Relaxed structures: amorphous Si41Ge17Te42

A learned potential made each cell by melting and quenching, and DFT then relaxed it at 0 K.

A cell of the glass, with its volume free (17 Ge, 41 Si and 42 Te atoms), relaxed in r2SCAN+rVV10:
100
Lattice="14.3309 0 0 0 14.3309 0 0 0 14.3309" pbc="T T T"
Si 2.243 3.112 0.426
Te 14.054 6.636 0.539
Si 3.073 12.731 0.529
Si 4.501 0.223 0.841
Te 8.486 12.718 1.053
Si 13.94 14.263 1.225
Te 0.312 10.283 1.372
Si 1.498 5.068 1.51
Te 4.534 10.874 1.507
Si 5.441 5.026 1.757
Te 3.456 6.586 1.943
Si 1.192 12.601 1.865
Te 7.521 8.67 1.966
Si 6.498 13.971 1.957
Si 3.479 1.962 2.069
Te 7.535 1.845 2.646
Te 12.589 3.49 2.584
Te 10.738 6.702 2.638
Si 12.834 1.025 3.005
Si 5.318 3.049 3.03
Ge 7.113 6.281 3.107
Si 0.599 3.974 3.375
Si 5.48 12.455 3.362
Ge 9.112 4.697 3.493
Te 11.14 10.713 3.606
Te 10.641 0.098 3.655
Ge 1.895 2.021 3.959
Si 8.58 9.844 3.98
Te 0.298 7.754 4.113
Ge 1.76 12.078 4.138
Te 3.137 9.85 4.29
Si 12.215 7.151 4.549
Si 0.013 0.754 4.733
Te 3.787 13.572 4.969
Te 6.991 11.427 5.056
Te 5.646 7.005 5.222
Ge 0.405 5.411 5.273
Si 5.242 2.909 5.374
Si 11.328 8.997 5.535
Si 14.296 12.9 5.515
Si 12.037 12.029 5.775
Si 3.011 2.538 6.045
Ge 10.357 1.283 6.133
Te 8.942 8.577 6.147
Te 6.77 1.067 6.201
Te 9.032 4.593 6.183
Ge 6.426 4.778 6.34
Te 12.4 5.509 6.445
Te 13.324 2.1 6.68
Te 2.445 4.96 6.917
Te 2.984 9.231 7.043
Te 12.807 10.063 7.231
Te 10.248 13.135 7.153
Ge 1.131 13.18 7.602
Si 2.357 1.045 7.818
Si 2.531 11.349 8.326
Si 6.199 1.669 8.618
Te 6.595 11.656 8.686
Si 0.586 2.21 8.785
Te 5.703 4.21 8.872
Ge 0.494 4.681 9.045
Ge 4.154 0.62 9.404
Si 4.313 12.478 9.384
Te 13.513 13 9.391
Te 7.949 7.512 9.486
Te 11.66 3.93 9.713
Te 8.387 1.007 9.757
Te 1.156 9.779 9.773
Te 11.983 8.038 10.265
Si 14.158 0.774 10.511
Si 7.711 12.984 10.531
Ge 7.934 5.051 10.721
Te 10.038 12.025 10.866
Si 12.457 2.153 11.325
Si 9.581 8.129 11.273
Te 1.949 5.321 11.448
Si 11.97 5.84 11.417
Si 4.204 11.925 11.606
Si 3.555 1.431 11.659
Si 1.478 0.426 12.218
Te 4.432 9.501 12.226
Ge 0.893 10.55 12.295
Te 6.214 6.354 12.372
Ge 6.248 12.856 12.455
Ge 9.214 10.181 12.576
Si 2.22 12.545 12.65
Si 3.428 3.555 12.785
Ge 13.872 5.201 12.759
Te 9.854 6.052 12.833
Si 5.311 0.672 13.04
Te 7.047 2.52 13.038
Si 13.369 2.949 13.28
Te 10.93 2.27 13.369
Ge 2.182 8.744 13.479
Si 5.472 4.382 13.749
Si 13.236 10.945 13.651
Te 12.329 13.303 13.844
Ge 7.037 10.931 13.921
Si 0.654 1.512 14.153
Te 11.258 9.48 14.172

A cell of the glass, with its volume free (17 Ge, 41 Si and 42 Te atoms), relaxed in r2SCAN+rVV10:
100
Lattice="14.393 0 0 0 14.393 0 0 0 14.393" pbc="T T T"
Te 8.175 13.019 0.002
Te 12.84 7.994 0.228
Te 10.982 1.92 0.271
Te 9.77 5.148 0.482
Te 3.75 9.896 0.544
Si 12.331 5.523 0.59
Si 4.741 7.648 1.112
Si 2.823 6.297 1.217
Te 12.226 12.627 1.388
Te 3.003 3.809 1.552
Ge 8.899 2.769 1.724
Te 8.282 9.052 2.405
Te 1.857 13.242 2.393
Te 5.692 0.777 2.541
Te 14.314 2.175 2.508
Ge 9.234 6.65 2.61
Ge 13.188 4.668 2.738
Te 6.903 5.312 2.937
Te 1.714 7.768 2.999
Ge 6.024 7.913 3.132
Ge 12.836 14.351 3.223
Te 5.184 11.192 3.567
Si 4.089 13.504 3.556
Te 9.11 13.528 3.783
Si 9.988 2.785 4.024
Si 14.24 6.45 4.042
Te 12.027 10.004 4.062
Si 10.911 0.705 4.471
Si 11.559 4.382 4.475
Si 0.426 13.496 4.506
Si 10.585 6.462 4.624
Ge 7.176 0.637 4.73
Si 0.751 1.473 4.9
Si 12.48 7.743 5.154
Te 3.065 2.362 5.319
Si 13.697 11.515 5.359
Si 8.166 2.738 5.541
Si 7.202 4.904 5.461
Si 5.673 8.115 5.536
Ge 8.618 10.686 5.665
Ge 3.856 14.311 5.778
Te 0.82 5.205 6.011
Ge 4.721 10.338 6.038
Te 4.903 5.764 6.228
Si 8.872 6.402 6.191
Si 12.942 4.1 6.349
Te 0.763 9.633 6.311
Si 7.789 8.46 6.445
Ge 1.883 13.268 6.624
Si 6.056 13.968 6.598
Ge 11.812 0.341 6.666
Si 13.652 1.912 6.68
Ge 6.592 11.648 6.947
Si 2.649 11.072 7.068
Si 12.393 12.41 7.119
Ge 10.496 10.888 7.4
Si 12.974 7.677 7.581
Si 8.423 2.316 7.851
Si 9.572 5.759 8.334
Si 6.57 0.984 8.388
Te 12.105 5.282 8.479
Te 10.643 1.505 8.706
Si 7.413 8.502 8.73
Si 11.227 8.959 8.653
Si 1.112 14.083 8.741
Te 0.459 2.121 8.902
Te 4.583 2.503 8.887
Ge 7.059 10.811 9.233
Te 9.272 12.24 9.318
Te 13.707 12.382 9.305
Te 8.027 4.198 9.494
Te 5.318 7.368 9.649
Si 9.418 7.726 9.569
Te 3.347 11.125 9.714
Te 0.483 7.877 10.399
Si 2.764 13.611 10.354
Te 6.822 14.286 10.635
Si 4.477 0.835 10.789
Te 12.182 9.779 10.877
Si 1.799 9.838 11.448
Ge 10.305 11.404 11.626
Te 2.778 4.751 11.843
Te 6.4 10.78 11.886
Te 9.373 7.405 11.974
Si 5.472 8.369 11.951
Te 11.579 13.641 12.07
Ge 2.026 13.503 12.641
Te 13.285 4.62 12.817
Si 14.36 6.933 12.826
Si 3.309 8.658 12.77
Te 0.446 11.412 12.893
Si 4.579 1.614 13.033
Te 0.648 1.33 13.096
Si 2.206 6.669 13.38
Ge 8.709 10.456 13.388
Te 6.617 2.781 13.462
Si 2.683 2.871 13.55
Te 6.441 6.885 13.748
Te 4.28 13.635 13.985
Si 10.512 13.865 14.313

A cell of the glass, with its volume free (17 Ge, 41 Si and 42 Te atoms), relaxed in r2SCAN+rVV10:
100
Lattice="14.3351 0 0 0 14.3351 0 0 0 14.3351" pbc="T T T"
Si 8.56 0.748 0.103
Si 1.224 1.531 0.119
Si 12.455 7.837 0.053
Te 3.363 12.697 0.092
Si 14.165 14.034 0.674
Te 13.502 5.633 0.836
Si 12.117 0.825 0.906
Si 6.545 1.485 1.109
Te 10.143 8.043 1.147
Si 10.331 11.929 1.359
Te 2.189 3.4 1.564
Ge 13.965 9.143 1.553
Te 6.685 5.912 1.706
Ge 3.974 6.412 1.705
Si 10.114 14.239 1.663
Si 12.329 10.921 2.284
Te 8.195 11.083 2.459
Te 12.587 2.612 2.633
Ge 6.534 3.422 2.573
Te 4.531 9.09 2.685
Te 14.133 12.791 2.88
Te 5.87 14.186 2.894
Ge 3.116 14.08 3.313
Te 2.22 10.34 3.649
Si 2.817 2.138 3.664
Si 9.774 0.849 3.825
Te 8.845 3.288 3.917
Te 13.192 7.634 3.915
Si 4.739 3.337 4.197
Te 7.702 7.456 4.332
Te 3.703 5.72 4.413
Te 11.664 10.138 4.629
Si 11.921 1.202 4.721
Si 9.354 11.385 4.658
Si 5.265 7.759 4.789
Te 0.97 3.164 5.092
Te 8.33 13.842 5.512
Ge 0.826 6.979 5.661
Ge 12.539 13.347 5.747
Si 2.041 9.105 5.905
Te 3.256 13.43 5.942
Te 11.575 3.283 6.265
Te 8.177 9.727 6.265
Ge 5.779 11.245 6.386
Te 5.473 2.68 6.498
Ge 4.38 9.12 6.534
Ge 8.836 2.722 6.787
Si 3.555 1.21 7.296
Si 1.392 2.125 7.295
Te 1.027 10.844 7.476
Te 10.382 13.683 7.453
Te 0.015 14.233 7.697
Te 8.192 5.17 7.817
Te 11.598 6.757 7.92
Si 14.115 7.225 7.861
Te 4.138 5.518 8.574
Si 4.577 8.04 8.643
Si 12.451 2.929 8.674
Si 0.389 3.46 8.908
Te 5.851 11.572 9.09
Si 0.464 9.076 9.208
Te 11.931 11.133 9.424
Si 0.403 5.689 9.466
Te 8.913 8.68 9.495
Te 4.572 1.045 9.639
Ge 12.944 0.822 9.748
Si 11.497 4.828 9.668
Ge 6.36 9.129 9.862
Si 9.204 4.562 10.06
Ge 2.639 8.44 10.066
Si 2.451 6.094 10.369
Te 8.662 2.145 10.615
Ge 0.572 1.962 10.75
Te 1.68 12.596 10.812
Si 13.203 9.615 10.908
Ge 10.081 12.394 11.015
Si 2.544 0.626 11.067
Si 13.059 5.775 11.141
Ge 11.946 13.907 11.641
Si 9.701 7.923 11.771
Si 8.622 5.85 11.955
Si 12.096 7.772 11.961
Ge 4.107 11.826 11.982
Te 6.069 5.933 12.085
Si 5.756 8.443 12.071
Te 3.31 9.195 12.519
Te 2.468 5.086 12.674
Ge 14.065 13.035 12.705
Si 9.659 2.295 12.945
Si 14.042 2.539 12.881
Si 14.221 4.826 12.934
Si 11.882 1.564 13.05
Te 14.072 10.508 13.168
Te 7.648 13.063 13.228
Si 3.129 0.632 13.379
Te 5.198 2.094 13.378
Si 9.824 11.618 13.375
Si 9.166 9.348 13.545
Te 9.678 4.627 13.904
Te 6.691 9.513 14.104

A cell of the glass, with its volume free (17 Ge, 41 Si and 42 Te atoms), relaxed in r2SCAN+rVV10:
100
Lattice="14.2098 0 0 0 14.2098 0 0 0 14.2098" pbc="T T T"
Ge 10.035 2.392 0.05
Si 3.257 5.054 0.431
Si 12.299 13.471 0.601
Ge 1.953 3.031 0.671
Te 6.658 3.127 0.675
Te 4.307 11.786 0.755
Si 2.66 9.842 0.945
Te 11.312 6.336 1.046
Si 0.307 12.955 1.08
Te 12.649 9.462 1.24
Te 8.6 13.171 1.218
Te 13.596 3.312 1.315
Si 4.839 6.512 1.417
Te 8.407 9.444 1.813
Si 0.59 10.747 1.875
Te 3.181 1.357 2.216
Si 3.699 8.304 2.341
Si 10.854 13.389 2.425
Te 9.958 3.076 2.648
Si 1.066 0.148 2.842
Si 10.693 9.563 2.973
Te 6.558 5.718 3.066
Ge 5.261 11.611 3.216
Si 13.576 1.736 3.32
Te 1.696 7.161 3.343
Si 7.316 12.867 3.427
Si 11.257 1.177 3.59
Si 7.261 8.12 3.673
Si 5.208 9.297 3.828
Te 6.795 1.107 3.867
Si 10.842 11.648 3.97
Si 0.626 11.047 4.24
Te 10.871 7.727 4.645
Si 1.691 13.078 4.728
Te 0.051 3.674 4.758
Ge 4.032 12.804 5.033
Si 1.569 9.029 5.055
Si 8.809 12.074 5.102
Ge 12.73 11.526 5.412
Si 3.865 9.079 5.738
Si 5.206 0.581 5.781
Ge 8.44 7.647 5.767
Te 3.808 2.845 5.872
Ge 10.941 0.954 5.962
Te 4.853 6.836 6.334
Si 1.324 2.3 6.401
Te 7.972 10.2 6.533
Si 0.871 0.018 6.613
Te 14.139 7.979 6.567
Si 12.781 13.675 6.571
Si 8.996 13.869 6.675
Ge 12.058 9.669 7.023
Te 11.284 3.297 7.074
Te 4.315 11.174 7.136
Te 7.105 3.324 7.172
Si 6.959 0.744 7.331
Si 9.254 4.166 8.372
Te 0.992 3.688 8.458
Ge 3.65 3.752 8.545
Si 4.015 6.22 8.624
Te 10.711 6.38 8.682
Te 2.216 13.964 8.748
Te 9.817 12.591 8.811
Si 12.332 13.203 8.806
Ge 2.133 11.219 8.948
Te 2.303 8.051 9.144
Te 13.23 10.962 9.285
Te 7.259 8.371 9.593
Te 6.341 0.27 9.72
Te 13.267 7.359 9.689
Ge 5.72 2.954 9.921
Ge 6.659 11.368 9.908
Te 12.726 1.193 10.023
Si 5.302 6.98 10.455
Te 9.069 3.06 10.713
Si 9.307 7.159 10.65
Te 4.135 11.084 11.07
Si 3.704 8.554 11.263
Te 1.72 5.039 11.398
Ge 9.291 13.662 11.583
Si 8.532 5.26 11.843
Te 12.366 4.522 11.955
Si 12.791 8.116 11.997
Te 10.389 8.992 12.019
Te 4.05 1.854 12.12
Si 6.201 5.587 12.112
Si 14.058 1.131 12.21
Te 7.689 11.619 12.281
Te 0.238 10.012 12.382
Si 1.634 2.71 12.478
Te 11.539 12.334 12.713
Si 2.221 8.632 13.135
Te 1.437 13.527 13.07
Si 4.904 3.988 13.262
Ge 7.952 1.094 13.526
Ge 10.232 4.726 13.487
Si 13.157 6.374 13.514
Ge 1.454 6.404 13.677
Te 6.116 7.603 13.711
Ge 12.388 1.48 13.939

A cell of the glass, with its volume free (17 Ge, 41 Si and 42 Te atoms), relaxed in r2SCAN+rVV10:
100
Lattice="14.2604 0 0 0 14.2604 0 0 0 14.2604" pbc="T T T"
Si 11.436 7.195 0.009
Te 11.292 10.977 0.122
Te 10.62 1.529 0.405
Te 13.982 7.069 0.356
Te 6.313 0.511 0.715
Te 7.667 4.376 1.199
Si 8.318 1.9 1.411
Te 3.459 7.278 1.417
Te 5.374 10.945 1.417
Ge 14.113 12.416 1.543
Te 7.893 8.39 1.788
Si 10.139 7.225 2.001
Te 2.264 13.153 2.581
Te 11.952 4.051 2.652
Si 9.704 5.069 2.699
Ge 10.3 13.606 2.748
Si 3.928 9.406 2.834
Te 12.891 0.336 2.99
Te 13.957 10.168 3.059
Te 0.937 5.734 3.342
Te 4.027 2.37 3.454
Si 2.086 10.804 3.469
Te 8.665 1.364 3.817
Ge 5.265 7.626 4.003
Te 11.194 8.113 4.163
Si 2.421 4.041 4.442
Ge 12.74 5.514 4.738
Te 5.438 13.266 4.79
Te 10.744 12.05 4.883
Te 8.686 5.02 5.007
Te 7.261 9.246 5.193
Si 12.76 13.489 5.25
Te 0.555 2.634 5.54
Si 4.09 0.964 5.622
Si 9.081 7.455 5.604
Ge 2.059 10.948 5.845
Si 3.277 5.04 6.348
Te 3.646 7.551 6.316
Si 0.554 12.817 6.315
Si 4.315 11.65 6.417
Ge 1.057 8.662 6.505
Si 1.894 0.578 6.596
Te 5.678 4.42 6.784
Te 11.894 1.045 6.919
Te 12.486 9.973 7.133
Si 5.439 1.964 7.382
Te 7.878 11.856 7.413
Ge 5.816 10.007 7.486
Te 7.909 1.484 7.618
Si 1.565 3.988 7.62
Ge 9.499 7.469 8.003
Te 13.718 5.252 8.143
Si 13.574 12.078 8.208
Si 2.113 1.898 8.552
Te 3.696 12.782 8.626
Te 10.16 5.083 8.906
Si 10.847 9.254 8.928
Si 11.983 13.66 8.865
Ge 1.28 9.086 9.042
Te 7.136 7.576 9.169
Si 9.212 10.862 9.346
Si 4.262 2.096 9.415
Ge 7.854 13.767 9.362
Te 4.306 4.615 9.976
Te 3.653 8.399 10.086
Te 0.508 11.353 10.263
Ge 10.094 12.899 10.25
Ge 5.643 13.147 10.407
Ge 7.445 4.546 10.519
Si 13.025 0.605 10.597
Ge 0.872 1.699 10.55
Si 7.579 9.692 10.552
Te 11.307 2.454 10.682
Si 13.771 5.58 10.65
Ge 14.195 7.977 10.78
Si 11.449 6.058 10.906
Si 11.821 8.41 10.878
Si 4.483 0.774 11.354
Si 0.739 3.84 11.686
Si 5.946 11.071 11.655
Te 7.884 2.125 11.764
Si 2.907 4.74 12.1
Si 3.074 7.124 12.226
Te 2.238 0.263 12.299
Si 8.483 9.186 12.592
Te 13.152 13.539 12.663
Si 1.1 8.294 12.841
Ge 10.449 13.217 12.828
Ge 8.106 5.425 12.917
Si 10.808 9.022 12.942
Si 5.693 1.918 12.96
Si 10.552 5.423 12.979
Si 11.519 3.287 13.073
Te 7.898 11.563 13.276
Si 4.469 10.191 13.396
Te 1.948 10.612 13.499
Si 4.824 7.884 13.616
Si 7.218 7.564 13.699
Te 13.929 3.187 13.874
Te 4.3 3.805 14.02

A cell of the glass, with its volume free (17 Ge, 41 Si and 42 Te atoms), relaxed in r2SCAN+rVV10:
100
Lattice="14.2804 0 0 0 14.2804 0 0 0 14.2804" pbc="T T T"
Te 13.647 10.124 0.059
Te 1.77 12.673 0.177
Si 5.818 9.398 0.375
Si 11.936 8.342 0.593
Si 13.2 4.269 0.794
Te 3.321 5.382 0.955
Te 3.335 9.421 1.013
Si 13.493 6.623 1.063
Si 7.028 11.258 1.157
Si 5.58 13.082 1.193
Te 7.015 7.411 1.409
Te 7.079 0.773 1.531
Te 9.77 5.037 1.473
Te 11.815 13.312 2.385
Te 13.404 2.448 2.526
Te 2.866 2.063 2.847
Te 10.964 8.919 2.87
Te 0.336 7.747 3.016
Ge 2.58 6.374 3.232
Te 4.314 12.313 3.246
Si 10.437 11.383 3.311
Te 7.944 11.767 3.479
Te 6.741 3.631 3.668
Te 4.437 8.037 4.232
Ge 4.021 0.331 4.426
Ge 2.836 4.186 4.409
Te 0.851 12.579 4.384
Ge 12.041 3.348 4.632
Si 12.755 13.264 4.739
Te 9.225 6.301 4.881
Ge 6.104 1.486 5.089
Si 5.008 4.462 5.301
Ge 9.526 3.732 5.597
Te 13.568 5.187 5.754
Te 11.06 11.7 5.783
Te 8.212 0.29 6.027
Te 7.444 9.442 5.988
Si 5.253 6.576 6.141
Ge 2.206 14.042 6.088
Te 12.69 1.171 6.25
Si 1.436 3.968 6.358
Si 7.497 7.074 6.535
Te 0.847 8.483 6.69
Si 0.94 1.694 6.795
Te 4.075 10.957 7.01
Te 4.962 2.742 7.132
Te 11.289 8.516 7.434
Te 11.048 4.091 8.032
Si 3.907 6.926 8.058
Si 2.9 9.028 8.071
Ge 2.292 12.525 8.188
Si 8.053 1.378 8.316
Si 13.516 9.54 8.316
Te 13.829 12.103 8.284
Si 2.376 5.105 8.362
Ge 8.229 6.126 8.601
Si 8.616 3.698 8.832
Si 10.602 6.611 8.961
Te 10.022 0.137 9.247
Te 1.514 1.423 9.233
Te 7.458 10.947 9.158
Te 5.905 0.579 9.442
Te 14.195 5.518 9.376
Ge 13.196 1.234 9.973
Si 4.783 6.587 10.201
Si 2.347 9.573 10.318
Te 3.78 4.237 10.354
Si 0.045 9.208 10.473
Ge 7.124 6.966 10.569
Si 2.693 11.926 10.571
Si 6.875 12.901 10.731
Te 11.178 11.105 10.788
Ge 13.315 3.52 11.049
Si 7.507 9.322 11.094
Ge 9.063 3.629 11.19
Si 11.365 6.777 11.276
Si 13.704 7.16 11.283
Si 8.993 13.659 11.521
Ge 3.836 8.199 11.688
Si 11.216 4.504 11.79
Ge 4.859 11.998 11.794
Si 13.472 10.814 11.913
Si 0.868 12.548 12.04
Si 8.638 1.56 12.338
Si 7.829 5.408 12.263
Si 5.575 9.742 12.349
Si 9.466 9.924 12.303
Te 14 0.456 12.434
Te 3.993 1.332 12.909
Si 10.415 7.981 13.13
Te 0.742 4.006 13.198
Te 5.833 4.403 13.332
Ge 0.565 6.739 13.352
Ge 6.503 1.876 13.467
Si 4.094 13.249 13.672
Si 2.845 7.44 13.772
Te 8.981 11.854 13.927
Te 10.539 1.459 14.027
Si 11.177 3.884 14.021
Si 8.752 6.611 14.037
